Relaxed structures from a DFT study of these cases:
- HfCl4 adsorbed on a full inhibitor layer of (dimethylamino)trimethylsilane (bound by SiMe3(NMe2) + H* → SiC3H9* + C2H7N; 3.0 per nm²) on hydroxylated monoclinic ZrO2(-111), with 4.5 bridging OH per nm²
- the reaction O-[C3H9Si]* + HfCl4 → O-HfCl3* + [C3H9Si]Cl at a full inhibitor layer of (dimethylamino)trimethylsilane (bound by SiMe3(NMe2) + H* → SiC3H9* + C2H7N; 3.0 per nm²) on hydroxylated monoclinic ZrO2(-111), with 4.5 bridging OH per nm²
- the reaction O-H* + HfCl4 → O-HfCl3* + HCl at a full inhibitor layer of (dimethylamino)trimethylsilane (bound by SiMe3(NMe2) + H* → SiC3H9* + C2H7N; 3.0 per nm²) on hydroxylated monoclinic ZrO2(-111), with 4.5 bridging OH per nm²
- HfCl4 adsorbed on a full inhibitor layer of (dimethylamino)trimethylsilane (bound by SiMe3(NMe2) + H* → SiC3H9* + C2H7N; 3.0 per nm²), less one molecule per cell, on hydroxylated monoclinic ZrO2(-111), with 4.5 bridging OH per nm²
- the reaction O-H* + HfCl4 → O-HfCl3* + HCl at a full inhibitor layer of (dimethylamino)trimethylsilane (bound by SiMe3(NMe2) + H* → SiC3H9* + C2H7N; 3.0 per nm²), less one molecule per cell, on hydroxylated monoclinic ZrO2(-111), with 4.5 bridging OH per nm²
- the reaction O-[C3H9Si]* + HfCl4 → O-HfCl3* + [C3H9Si]Cl at a full inhibitor layer of (dimethylamino)trimethylsilane (bound by SiMe3(NMe2) + H* → SiC3H9* + C2H7N; 3.0 per nm²), less one molecule per cell, on hydroxylated monoclinic ZrO2(-111), with 4.5 bridging OH per nm²

They can include metastable forms and reference structures, such as a clean host or a free molecule. Learned potentials proposed many of the starting structures, and made any amorphous part.

A slab (C12Cl3H43HfO78Si4Zr36), relaxed in r2SCAN+rVV10 with the first 45 atoms held:
177
Lattice="11.9703 0 0 -4.9808 11.1149 0 0 0 30" pbc="T T F"
H 0.136 2.003 6.001
H 6.455 5.707 6.001
H 0.808 9.414 6
H 7.439 2.711 6.131
H 1.79 6.416 6.131
H -3.862 10.115 6.135
O -0.314 2.757 6.399
O 6.005 6.461 6.4
O 0.357 10.167 6.4
O 7.946 3.331 6.665
O 2.297 7.037 6.664
O -3.355 10.739 6.665
O 10.665 0.424 7.316
O 5.014 4.129 7.315
O -0.636 7.834 7.316
O 4.149 0.677 7.63
O 8.146 0.699 7.563
Zr 9.684 2.355 7.648
O -1.501 4.382 7.631
O 2.496 4.404 7.561
Zr 4.033 6.059 7.648
O -3.155 8.109 7.562
O 4.819 8.087 7.63
Zr -1.617 9.764 7.648
Zr 3.741 2.632 8.046
Zr -1.91 6.337 8.046
Zr 4.411 10.042 8.046
Zr 6.226 0.108 8.101
Zr 0.575 3.813 8.1
Zr 6.894 7.518 8.101
O 1.751 2.014 8.175
O 8.07 5.719 8.178
O 2.42 9.424 8.178
Zr 0.501 0.4 8.405
Zr 6.821 4.106 8.405
Zr 1.17 7.811 8.405
O 5.89 2.14 8.743
O 0.24 5.845 8.743
O 6.559 9.55 8.743
O -0.659 2.231 9.026
O 5.661 5.936 9.027
O 0.01 9.641 9.027
O 8.57 3.07 9.241
O 2.919 6.775 9.241
O -2.731 10.48 9.241
O 3.801 3.013 9.984
O -1.856 6.725 9.985
O 4.466 10.438 9.988
O 6.678 0.176 10.334
O 1.026 3.888 10.296
O 7.348 7.606 10.302
O 0.24 0.309 10.543
O 6.567 4.022 10.538
O 0.916 7.746 10.542
Zr 6.211 9.439 10.849
Zr 5.561 2.038 10.86
Zr -0.099 5.745 10.858
O -1.408 4.185 11.046
O 4.903 7.87 10.996
O 4.271 0.455 11.074
Zr -0.255 2.322 11.134
Zr 6.057 6.034 11.121
Zr 2.964 7.231 11.244
Zr 0.374 9.759 11.223
Zr 8.618 3.553 11.268
Zr -2.679 10.982 11.269
O 9.752 1.727 11.43
O 4.115 5.432 11.432
O -1.558 9.165 11.427
Zr 8.432 0.177 11.591
Zr 2.768 3.863 11.576
Zr -2.869 7.572 11.58
O 1.816 1.875 11.867
O 8.122 5.581 11.874
O 2.439 9.272 11.897
O 7.299 1.985 12.085
O 1.652 5.697 12.053
O -3.99 9.404 12.083
O 4.524 2.9 12.442
O -1.059 6.74 12.436
O 5.145 10.241 12.453
O -0.165 2.841 13.099
O 6.184 6.659 13.103
O 8.939 3.66 13.422
O 3.277 7.329 13.419
O 0.47 10.127 13.425
O -2.283 11.084 13.418
O 8.104 0.051 13.729
O 2.474 3.776 13.679
O -3.183 7.472 13.68
O 0.172 0.229 13.974
Zr 1.541 1.745 14.05
Zr 7.857 5.478 14.041
Zr 2.258 9.127 13.957
O 6.52 3.919 14.086
Zr -3.555 9.532 14.25
Zr 7.686 2.101 14.375
Zr 4.567 3.35 14.383
O 0.043 5.212 14.391
Zr 2.049 5.731 14.399
Zr -1.091 7.023 14.419
Zr 5.251 10.746 14.39
Zr -1.261 3.601 14.582
Zr 5.107 7.309 14.609
O 1.004 7.625 14.636
O 5.772 1.48 14.799
O 9.852 1.635 14.795
O 6.514 8.968 14.77
O 4.167 5.41 14.865
O -1.585 8.989 14.955
Zr -0.754 11.042 14.998
O 3.333 1.853 15.128
O -2.342 5.454 15.092
O 3.99 9.089 15.106
O 0.449 2.761 15.632
O 6.699 6.289 15.674
O -3.042 10.932 15.849
H 1.003 3.466 16.031
H 8.647 0.224 16.213
O 7.987 3.04 16.179
O 1.871 5.201 16.356
H 11.047 0.77 16.658
H -1.009 5.874 16.774
H 6.128 10.081 16.767
H -0.383 7.567 16.855
O -0.177 10.603 16.998
H 7.14 0.231 17.087
C 8.207 0.456 17.178
H 5.678 3.773 17.161
H 4.319 4.931 17.223
C 6.435 11.024 17.223
Si 1.301 0.045 17.35
Si 6.492 6.095 17.318
H -1.082 2.776 17.351
C -0.424 6.589 17.357
H 2.548 8.09 17.382
H 4.934 8.133 17.373
Si 8.405 2.276 17.577
C 5.303 4.691 17.63
H 8.735 5.136 17.663
Si 1.298 5.937 17.708
H 0.991 2.426 17.798
H 2.707 2.042 17.85
H 8.716 6.879 17.857
C 5.782 7.714 17.923
H 6.583 8.451 17.884
H -2.279 9.182 17.883
H 3.652 10.872 17.89
C 1.711 1.682 18.112
C 10.117 2.806 18.122
C 8.17 5.962 18.087
C 2.435 7.328 18.16
H 5.956 11.064 18.203
H -0.983 6.746 18.276
H 3.42 6.912 18.371
C -2.983 9.806 18.444
H 10.071 3.822 18.521
H 5.191 4.48 18.695
H 10.472 2.169 18.937
H 6.297 2.358 18.939
H -3.707 9.119 18.886
Hf -0.094 10.367 18.909
H 5.458 7.633 18.964
C 7.338 2.654 19.054
H 0.435 4.063 19.14
H 2.103 7.824 19.072
H 1.661 1.61 19.2
C 1.221 4.816 19.193
H 8.139 5.859 19.174
H 7.365 3.709 19.324
H -2.51 10.254 19.328
H 2.169 4.301 19.363
Cl 2.06 10.401 19.813
H 7.738 2.087 19.898
Cl 4.152 1.104 20.126
H 1.016 5.443 20.066
Cl -0.624 8.404 20.138

A slab (C12H44O78Si4Zr36), relaxed in r2SCAN+rVV10 with the first 45 atoms held:
174
Lattice="11.9703 0 0 -4.9808 11.1149 0 0 0 27.5" pbc="T T F"
H 0.136 2.003 6.001
H 6.455 5.707 6.001
H 0.808 9.414 6
H 7.439 2.711 6.131
H 1.79 6.416 6.131
H -3.862 10.115 6.135
O -0.314 2.757 6.399
O 6.005 6.461 6.4
O 0.357 10.167 6.4
O 7.946 3.331 6.665
O 2.297 7.037 6.664
O -3.355 10.739 6.665
O 10.665 0.424 7.316
O 5.014 4.129 7.315
O -0.636 7.834 7.316
O 4.149 0.677 7.63
O 8.146 0.699 7.563
Zr 9.684 2.355 7.648
O -1.501 4.382 7.631
O 2.496 4.404 7.561
Zr 4.033 6.059 7.648
O -3.155 8.109 7.562
O 4.819 8.087 7.63
Zr -1.617 9.764 7.647
Zr 3.741 2.632 8.046
Zr -1.91 6.337 8.046
Zr 4.411 10.042 8.046
Zr 6.226 0.108 8.101
Zr 0.575 3.813 8.1
Zr 6.894 7.518 8.101
O 1.751 2.014 8.175
O 8.07 5.719 8.178
O 2.42 9.424 8.178
Zr 0.501 0.4 8.405
Zr 6.821 4.106 8.405
Zr 1.17 7.811 8.405
O 5.89 2.14 8.743
O 0.24 5.845 8.743
O 6.559 9.55 8.743
O -0.659 2.231 9.026
O 5.661 5.936 9.027
O 0.01 9.641 9.027
O 8.57 3.07 9.241
O 2.919 6.775 9.241
O -2.731 10.48 9.241
O 3.792 3.028 9.981
O -1.866 6.704 9.993
O 4.472 10.425 9.994
O 6.68 0.171 10.311
O 1.022 3.889 10.301
O 7.355 7.6 10.319
O 0.249 0.31 10.546
O 6.569 4.026 10.535
O 0.915 7.733 10.541
Zr 5.555 2.034 10.85
Zr -0.098 5.734 10.852
Zr 6.223 9.439 10.861
O 4.254 0.472 11.049
O 4.913 7.88 11.03
Zr -0.257 2.321 11.136
O -1.402 4.162 11.074
Zr 6.052 6.035 11.129
Zr 0.395 9.738 11.165
Zr 8.617 3.525 11.277
Zr 2.958 7.257 11.276
Zr -2.677 10.964 11.256
O 9.759 1.714 11.431
O 4.104 5.462 11.432
O -1.572 9.14 11.391
Zr 8.422 0.155 11.588
Zr 2.771 3.89 11.582
Zr -2.869 7.567 11.602
O 1.815 1.88 11.883
O 8.11 5.544 11.91
O 2.459 9.278 11.916
O 7.299 1.977 12.059
O 1.644 5.704 12.062
O -3.997 9.398 12.126
O 4.567 3.003 12.413
O -1.095 6.653 12.446
O 5.21 10.296 12.47
O -0.176 2.791 13.145
O 6.164 6.605 13.139
O 0.42 10.133 13.19
O -2.307 11.063 13.396
O 8.927 3.585 13.48
O 3.275 7.351 13.479
O 8.12 0.056 13.708
O 2.471 3.791 13.697
O -3.198 7.446 13.716
Zr 1.567 1.755 14.051
Zr 7.86 5.453 14.056
Zr 2.166 9.181 14.066
O 0.238 0.21 14.201
Zr -3.524 9.51 14.332
Zr 7.679 2.003 14.415
Zr 4.579 3.327 14.365
O 6.6 3.865 14.433
Zr 2.082 5.772 14.43
Zr -1.088 6.958 14.412
O 0.927 7.594 14.447
Zr 5.254 10.728 14.413
O 5.683 1.455 14.453
Zr -1.237 3.544 14.636
O 0.085 5.151 14.568
Zr 5.097 7.311 14.646
Zr -0.663 10.996 14.733
O -1.486 8.929 14.841
O 6.52 8.965 14.844
O 4.193 5.388 14.859
O 9.829 1.612 14.954
O 3.345 1.835 15.097
O -2.365 5.373 15.138
O 4.001 9.138 15.106
O 0.468 2.652 15.726
O 6.732 6.285 15.71
O 1.087 10.163 15.763
O -2.722 10.738 15.967
H 0.994 3.295 16.218
H 1.602 10.886 16.159
O 7.519 1.731 16.422
O 2.061 5.843 16.445
H 4.449 4.399 17.038
H -0.753 7.327 16.958
H 5.992 3.469 17.066
H -1.03 5.559 17.065
H 4.122 7.2 17.216
H 4.623 10.643 17.233
H 10.656 2.512 17.338
H 9.414 3.795 17.275
Si 6.318 5.954 17.28
H -0.087 0.705 17.533
C 5.443 4.316 17.489
C -0.557 6.414 17.541
H 5.479 8.305 17.544
Si -2.765 10.97 17.595
H 2.708 2.309 17.657
C 5.093 7.298 17.719
H 4.189 1.374 17.766
Si 8.363 1.639 17.82
C 9.755 2.902 17.815
H 8.715 5.765 17.835
Si 1.279 6.215 17.829
H 1.744 8.623 17.753
H 6.924 10.104 17.965
C 3.142 1.405 18.084
H -0.863 9.476 18.122
H 3.163 10.318 18.146
C 4.005 11.009 18.056
C -4.546 11.063 18.124
H -2.383 8.593 18.207
C 7.823 6.103 18.363
C -1.906 9.546 18.443
H 5.288 4.094 18.549
H -1.068 6.581 18.493
C 1.788 7.864 18.542
H 7.987 7.146 18.643
H 1.082 3.899 18.72
H 10.03 3.237 18.82
H 4.861 7.227 18.786
H 2.778 7.894 18.993
H 4.603 10.922 18.967
C 1.544 4.831 19.058
H 0.324 0.207 19.181
H 3.138 1.504 19.174
H 6.31 1.485 19.228
H 2.609 4.632 19.208
C 7.272 1.999 19.298
H 7.732 5.522 19.284
H 1.061 8.15 19.308
H 7.074 3.065 19.42
H -1.913 9.666 19.531
H 1.108 5.077 20.03
H 7.768 1.651 20.209

A slab (C12Cl4H44HfO78Si4Zr36), relaxed in r2SCAN+rVV10 with the first 45 atoms held:
179
Lattice="11.9703 0 0 -4.9808 11.1149 0 0 0 30" pbc="T T F"
H 0.136 2.003 6.001
H 6.455 5.707 6.001
H 0.808 9.414 6
H 7.439 2.711 6.131
H 1.79 6.416 6.131
H -3.862 10.115 6.135
O -0.314 2.757 6.399
O 6.005 6.461 6.4
O 0.357 10.167 6.4
O 7.946 3.331 6.665
O 2.297 7.037 6.664
O -3.355 10.739 6.665
O 10.665 0.424 7.316
O 5.014 4.129 7.315
O -0.636 7.834 7.316
O 4.149 0.677 7.63
O 8.146 0.699 7.563
Zr 9.684 2.355 7.648
O -1.501 4.382 7.631
O 2.496 4.404 7.561
Zr 4.033 6.059 7.648
O -3.155 8.109 7.562
O 4.819 8.087 7.63
Zr -1.617 9.764 7.648
Zr 3.741 2.632 8.046
Zr -1.91 6.337 8.046
Zr 4.411 10.042 8.046
Zr 6.226 0.108 8.101
Zr 0.575 3.813 8.1
Zr 6.894 7.518 8.101
O 1.751 2.014 8.175
O 8.07 5.719 8.178
O 2.42 9.424 8.178
Zr 0.501 0.4 8.405
Zr 6.821 4.106 8.405
Zr 1.17 7.811 8.405
O 5.89 2.14 8.743
O 0.24 5.845 8.743
O 6.559 9.55 8.743
O -0.659 2.231 9.026
O 5.661 5.936 9.027
O 0.01 9.641 9.027
O 8.57 3.07 9.241
O 2.919 6.775 9.241
O -2.731 10.48 9.241
O 3.79 3.008 9.98
O -1.867 6.714 10.004
O 4.466 10.422 9.991
O 6.668 0.168 10.304
O 1.022 3.883 10.302
O 7.356 7.586 10.315
O 0.249 0.305 10.541
O 6.579 4.031 10.54
O 0.915 7.733 10.537
Zr 5.554 2.031 10.856
Zr -0.113 5.742 10.872
Zr 6.224 9.436 10.866
O 4.257 0.465 11.131
Zr -0.257 2.315 11.115
O -1.402 4.169 11.08
Zr 6.067 6.036 11.12
O 4.916 7.882 11.058
Zr 0.411 9.731 11.145
Zr 8.618 3.521 11.279
Zr 2.958 7.25 11.266
Zr -2.684 10.924 11.273
O 9.755 1.721 11.397
O 4.102 5.461 11.405
O -1.564 9.135 11.383
Zr 8.431 0.161 11.588
Zr 2.775 3.898 11.566
Zr -2.854 7.57 11.634
O 1.82 1.842 11.885
O 8.146 5.558 11.93
O 2.473 9.28 11.895
O 7.298 1.964 12.049
O 1.64 5.705 12.059
O -4.004 9.38 12.093
O 4.567 3.025 12.406
O -1.075 6.686 12.491
O 5.217 10.348 12.471
O -0.21 2.753 13.121
O 6.181 6.564 13.118
O 0.405 10.024 13.19
O 8.915 3.542 13.463
O 3.243 7.331 13.466
O -2.356 10.968 13.519
O 8.118 0.052 13.718
O 2.438 3.783 13.659
O -3.101 7.511 13.813
Zr 1.524 1.757 14.007
Zr 2.184 9.137 14.047
Zr 7.845 5.433 14.053
O 0.224 0.2 14.333
O 5.706 1.493 14.38
Zr 4.55 3.353 14.362
O 6.601 3.862 14.387
Zr 5.213 10.71 14.441
Zr 7.707 2.007 14.458
O 0.036 5.147 14.507
Zr 2.047 5.711 14.454
Zr -1.066 6.923 14.513
Zr -3.623 9.493 14.45
Zr -1.259 3.514 14.626
Zr 5.066 7.293 14.591
O 0.941 7.536 14.571
O 6.408 8.897 14.604
Zr -0.534 11.093 14.659
O 4.16 5.385 14.792
O 9.805 1.616 14.99
O 3.306 1.817 14.994
O -2.375 5.304 15.094
O 3.97 9.112 15.138
O -1.428 9.084 15.271
O 1.177 10.121 15.634
O 0.466 2.669 15.676
O 6.645 6.242 15.688
H 0.996 3.362 16.105
H 1.634 10.622 16.318
O 2.008 5.24 16.43
O 7.481 1.823 16.469
O -3.563 9.802 16.457
H 5.743 3.193 16.599
H 4.169 4.137 16.768
H 6.077 9.685 16.847
H 11.442 0.302 16.93
C 5.199 3.997 17.108
Si 6.156 5.611 17.154
Cl -1.351 6.936 17.243
Cl 4.11 0.396 17.251
H 4.001 6.851 17.297
Hf -1.923 9.289 17.272
C 5.947 10.593 17.433
H -0.769 4.458 17.5
H 3.076 9.983 17.521
H 4.893 10.82 17.554
H 10.176 2.026 17.74
H 5.369 7.931 17.663
H 8.155 4.398 17.766
C 4.979 6.921 17.792
H 1.428 7.751 17.803
Si 7.765 1.395 18.033
Si 1.587 5.273 18.025
H 5.111 3.629 18.128
H 8.385 6.098 18.13
C 7.666 5.288 18.172
H 0.208 3.251 18.335
C -0.013 4.318 18.273
C 2.639 10.643 18.274
H 1.588 10.365 18.402
C 9.441 2.063 18.544
H 1.58 0.847 18.64
C 1.553 7.044 18.626
H 2.898 3.292 18.836
H 9.349 3.103 18.861
H 4.777 6.794 18.858
Cl 7.835 8.51 19.042
H 2.483 7.297 19.14
Si 6.758 10.342 19.098
H 5.553 1.709 19.197
C 2.736 4.322 19.163
H -0.478 4.612 19.219
H 7.426 5.091 19.219
H 3.121 10.397 19.224
C 6.587 2.017 19.35
H 3.706 4.789 19.33
H 0.734 7.225 19.324
H 9.845 1.517 19.4
C 0.976 0.572 19.507
H 6.623 3.092 19.515
Cl -1.055 9.382 19.574
H 0.423 1.462 19.818
H 2.229 4.275 20.133
H 1.649 0.279 20.315
H 6.923 1.539 20.278
H 4.923 9.161 20.262
C 5.579 10.001 20.496
H 4.953 10.865 20.726
H 6.145 9.747 21.395

A slab (C9Cl3H35HfO78Si3Zr36), relaxed in r2SCAN+rVV10 with the first 45 atoms held:
165
Lattice="11.9703 0 0 -4.9808 11.1149 0 0 0 30" pbc="T T F"
H 0.136 2.003 6.001
H 6.455 5.707 6.001
H 0.808 9.414 6
H 7.439 2.711 6.131
H 1.79 6.416 6.131
H -3.862 10.115 6.135
O -0.314 2.757 6.399
O 6.005 6.461 6.4
O 0.357 10.167 6.4
O 7.946 3.331 6.665
O 2.297 7.037 6.664
O -3.355 10.739 6.665
O 10.665 0.424 7.316
O 5.014 4.129 7.315
O -0.636 7.834 7.316
O 4.149 0.677 7.63
O 8.146 0.699 7.563
Zr 9.684 2.355 7.648
O -1.501 4.382 7.631
O 2.496 4.404 7.561
Zr 4.033 6.059 7.648
O -3.155 8.109 7.562
O 4.819 8.087 7.63
Zr -1.617 9.764 7.648
Zr 3.741 2.632 8.046
Zr -1.91 6.337 8.046
Zr 4.411 10.042 8.046
Zr 6.226 0.108 8.101
Zr 0.575 3.813 8.1
Zr 6.894 7.518 8.101
O 1.751 2.014 8.175
O 8.07 5.719 8.178
O 2.42 9.424 8.178
Zr 0.501 0.4 8.405
Zr 6.821 4.106 8.405
Zr 1.17 7.811 8.405
O 5.89 2.14 8.743
O 0.24 5.845 8.743
O 6.559 9.55 8.743
O -0.659 2.231 9.026
O 5.661 5.936 9.027
O 0.01 9.641 9.027
O 8.57 3.07 9.241
O 2.919 6.775 9.241
O -2.731 10.48 9.241
O 3.783 3.002 9.987
O -1.865 6.712 10.001
O 4.466 10.407 9.985
O 6.665 0.168 10.304
O 1.023 3.876 10.305
O 7.352 7.588 10.316
O 0.255 0.31 10.541
O 6.576 4.03 10.538
O 0.912 7.728 10.537
Zr 5.544 2.034 10.853
Zr -0.105 5.741 10.87
Zr 6.228 9.432 10.86
O 4.256 0.467 11.129
Zr -0.258 2.315 11.125
O -1.398 4.169 11.079
Zr 6.062 6.036 11.131
O 4.92 7.881 11.092
Zr 0.407 9.726 11.15
Zr 8.62 3.535 11.266
Zr 2.955 7.237 11.275
Zr -2.683 10.931 11.279
O 9.748 1.729 11.389
O 4.094 5.453 11.391
O -1.566 9.138 11.383
Zr 8.432 0.158 11.563
Zr 2.769 3.895 11.584
Zr -2.853 7.566 11.625
O 1.821 1.844 11.91
O 8.137 5.568 11.916
O 2.467 9.261 11.9
O 7.297 1.971 12.046
O 1.64 5.696 12.058
O -4.004 9.384 12.093
O 4.574 3.041 12.414
O 5.239 10.391 12.437
O -1.071 6.681 12.486
O -0.197 2.754 13.135
O 6.138 6.474 13.152
O 0.381 10.023 13.192
O 8.909 3.568 13.44
O 3.244 7.289 13.501
O -2.373 10.983 13.532
O 8.111 0.026 13.662
O 2.452 3.783 13.693
O -3.113 7.496 13.782
Zr 1.528 1.755 14.043
Zr 7.842 5.423 14.054
Zr 2.166 9.136 14.054
O 5.685 1.474 14.343
O 0.228 0.193 14.415
Zr 7.706 1.984 14.353
Zr 4.561 3.329 14.372
Zr -3.656 9.465 14.425
Zr 5.2 10.699 14.401
O 6.615 3.834 14.477
O 0.052 5.157 14.531
Zr 2.061 5.718 14.505
Zr -1.068 6.925 14.503
O 6.368 8.881 14.486
Zr -1.262 3.525 14.632
Zr 5.065 7.273 14.641
O 0.922 7.558 14.57
Zr -0.542 11.067 14.693
O 9.802 1.628 14.897
O 4.192 5.336 14.884
O 3.308 1.804 15.067
O -2.364 5.316 15.085
O 3.968 9.119 15.095
O -1.516 9.112 15.246
O 0.445 2.688 15.707
O 6.781 6.302 15.698
O 1.209 10.169 15.653
H 1.705 10.902 16.08
H 0.957 3.329 16.221
O 7.514 1.405 16.301
O 2.045 5.485 16.497
O -3.78 9.481 16.484
H 6.332 3.486 16.919
H 10.531 0.126 17.025
H 4.656 4.11 17.038
H 4.03 7.122 17.056
H 8.939 3.755 17.225
Cl -1.28 6.951 17.245
H 5.42 8.252 17.207
Si 6.313 5.953 17.256
Hf -2.096 9.234 17.264
H 4.176 10.114 17.292
Cl 4.047 0.242 17.397
H 10.411 2.758 17.39
C 5.678 4.201 17.422
C 5.011 7.283 17.522
C 4.659 11.032 17.634
Si 8.427 1.35 17.667
H 1.406 8.067 17.666
C 9.407 2.94 17.788
H -0.488 4.578 17.833
Si 1.772 5.635 18.116
H 8.517 5.632 18.386
H 5.64 3.912 18.473
C 7.611 6.213 18.547
C 0.306 4.567 18.573
H 4.79 7.405 18.584
C 1.608 7.458 18.551
H 5.043 10.835 18.64
H 0.63 3.53 18.709
H 7.894 7.261 18.651
H 9.544 3.302 18.81
H 3.269 3.861 19.048
H 2.528 7.83 19.007
H 6.795 0.124 19.054
C 7.303 1.09 19.129
H 6.53 1.858 19.195
C 3.095 4.922 19.235
H 4.052 5.437 19.232
H 0.798 7.628 19.264
H -0.136 4.895 19.518
H 7.185 5.905 19.508
Cl -2.474 9.202 19.626
H 7.867 1.096 20.065
H 2.688 5.003 20.249

A slab (C9Cl4H36HfO78Si3Zr36), relaxed in r2SCAN+rVV10 with the first 45 atoms held:
167
Lattice="11.9703 0 0 -4.9808 11.1149 0 0 0 27.5" pbc="T T F"
H 0.136 2.003 6.001
H 6.455 5.707 6.001
H 0.808 9.414 6
H 7.439 2.711 6.131
H 1.79 6.416 6.131
H -3.862 10.115 6.135
O -0.314 2.757 6.399
O 6.005 6.461 6.4
O 0.357 10.167 6.4
O 7.946 3.331 6.665
O 2.297 7.037 6.664
O -3.355 10.739 6.665
O 10.665 0.424 7.316
O 5.014 4.129 7.315
O -0.636 7.834 7.316
O 4.149 0.677 7.63
O 8.146 0.699 7.563
Zr 9.684 2.355 7.648
O -1.501 4.382 7.631
O 2.496 4.404 7.561
Zr 4.033 6.059 7.648
O -3.155 8.109 7.562
O 4.819 8.087 7.63
Zr -1.617 9.764 7.647
Zr 3.741 2.632 8.046
Zr -1.91 6.337 8.046
Zr 4.411 10.042 8.046
Zr 6.226 0.108 8.101
Zr 0.575 3.813 8.1
Zr 6.894 7.518 8.101
O 1.751 2.014 8.175
O 8.07 5.719 8.178
O 2.42 9.424 8.178
Zr 0.501 0.4 8.405
Zr 6.821 4.106 8.405
Zr 1.17 7.811 8.405
O 5.89 2.14 8.743
O 0.24 5.845 8.743
O 6.559 9.55 8.743
O -0.659 2.231 9.026
O 5.661 5.936 9.027
O 0.01 9.641 9.027
O 8.57 3.07 9.241
O 2.919 6.775 9.241
O -2.731 10.48 9.241
O 3.8 3.04 9.986
O -1.848 6.709 9.995
O 4.478 10.461 9.977
O 6.673 0.188 10.309
O 1.029 3.909 10.31
O 7.362 7.597 10.315
O 0.245 0.313 10.538
O 6.566 4.036 10.541
O 0.911 7.717 10.551
Zr 5.541 2.047 10.875
Zr -0.089 5.73 10.865
Zr 6.215 9.449 10.851
O 4.249 0.461 11.031
O -1.419 4.168 11.022
O 4.914 7.881 10.984
Zr -0.274 2.34 11.119
Zr 6.051 6.054 11.152
Zr 0.408 9.741 11.163
Zr -2.664 10.944 11.24
Zr 8.604 3.545 11.276
Zr 2.971 7.266 11.256
O 4.111 5.458 11.421
O -1.552 9.121 11.42
O 9.764 1.74 11.461
Zr 8.417 0.175 11.574
Zr 2.811 3.886 11.602
Zr -2.864 7.545 11.589
O 1.816 1.881 11.81
O 8.093 5.564 11.919
O 2.477 9.297 11.852
O 7.295 1.998 12.056
O 1.667 5.686 12.111
O -3.992 9.391 12.087
O 5.168 10.276 12.435
O 4.529 2.938 12.474
O -1.129 6.557 12.485
O -0.135 2.95 13.129
O 6.142 6.635 13.174
O 0.474 10.186 13.177
O 3.339 7.384 13.395
O -2.282 11.06 13.402
O 8.918 3.642 13.492
O 8.135 0.091 13.697
O 2.476 3.743 13.747
O -3.18 7.493 13.702
O 0.197 0.264 13.916
Zr 1.557 1.743 13.882
Zr 2.242 9.153 14.006
Zr 7.82 5.505 14.067
O 0.878 7.579 14.121
Zr -3.583 9.527 14.242
Zr 2.112 5.827 14.349
Zr 7.664 2.041 14.425
O 6.559 3.901 14.402
Zr -1.077 7.027 14.438
Zr 5.258 10.77 14.371
Zr 4.547 3.32 14.508
O 5.661 1.484 14.558
Zr -1.273 3.587 14.624
O 4.208 5.354 14.713
Zr 5.027 7.309 14.732
O 9.909 1.694 14.846
O 6.511 9.03 14.798
Zr -0.561 10.941 14.774
O 0.211 5.164 14.883
O -1.568 9.01 14.954
O -2.328 5.438 15.084
O 4.042 9.185 15.056
O 3.178 1.614 15.202
O 1.179 9.975 15.61
O 6.755 6.391 15.727
O 0.722 2.498 15.789
H 0.95 3.411 16.039
O 2.709 6.927 16.063
O -3.372 10.832 16.082
O 7.756 1.944 16.394
H 1.495 10.195 16.491
H -0.185 7.957 16.794
H -2.906 8.113 16.95
H -3.562 10.288 16.871
H 10.943 0.759 17
H 4.601 10.704 16.967
Cl 3.937 3.469 17.13
H -0.116 6.179 17.124
Hf 2.263 1.473 17.162
H -1.179 3.31 17.154
H 9.279 4.291 17.188
Si 7.037 6.678 17.35
H 3.048 9.608 17.373
Cl 4.41 0.192 17.467
C 10.024 0.439 17.501
C 0.208 7.171 17.453
H 4.81 7.858 17.473
H 6.162 8.995 17.515
C 9.818 3.461 17.646
H -2.47 6.519 17.554
C -3.211 7.314 17.633
Si 2.076 7.293 17.553
Si 8.808 1.871 17.655
H 6.955 4.233 17.686
C 5.829 8.01 17.846
C 2.503 9.039 18.125
C 6.766 5.109 18.311
H -0.246 7.354 18.43
H 1.595 9.583 18.402
H 10.319 0.049 18.478
Cl 1.139 3.02 18.649
H -3.142 7.733 18.642
H 10.106 3.78 18.651
H 5.74 5.02 18.669
H 2.46 5.138 18.773
C 2.715 6.186 18.901
H 5.738 8.044 18.936
Cl -3.464 11 18.913
H 3.8 6.264 18.994
H 3.137 9.012 19.013
H 7.338 0.702 19.239
C 7.843 1.671 19.231
H 7.433 5.061 19.176
H 7.077 2.439 19.34
H 2.283 6.526 19.848
H 8.5 1.711 20.104
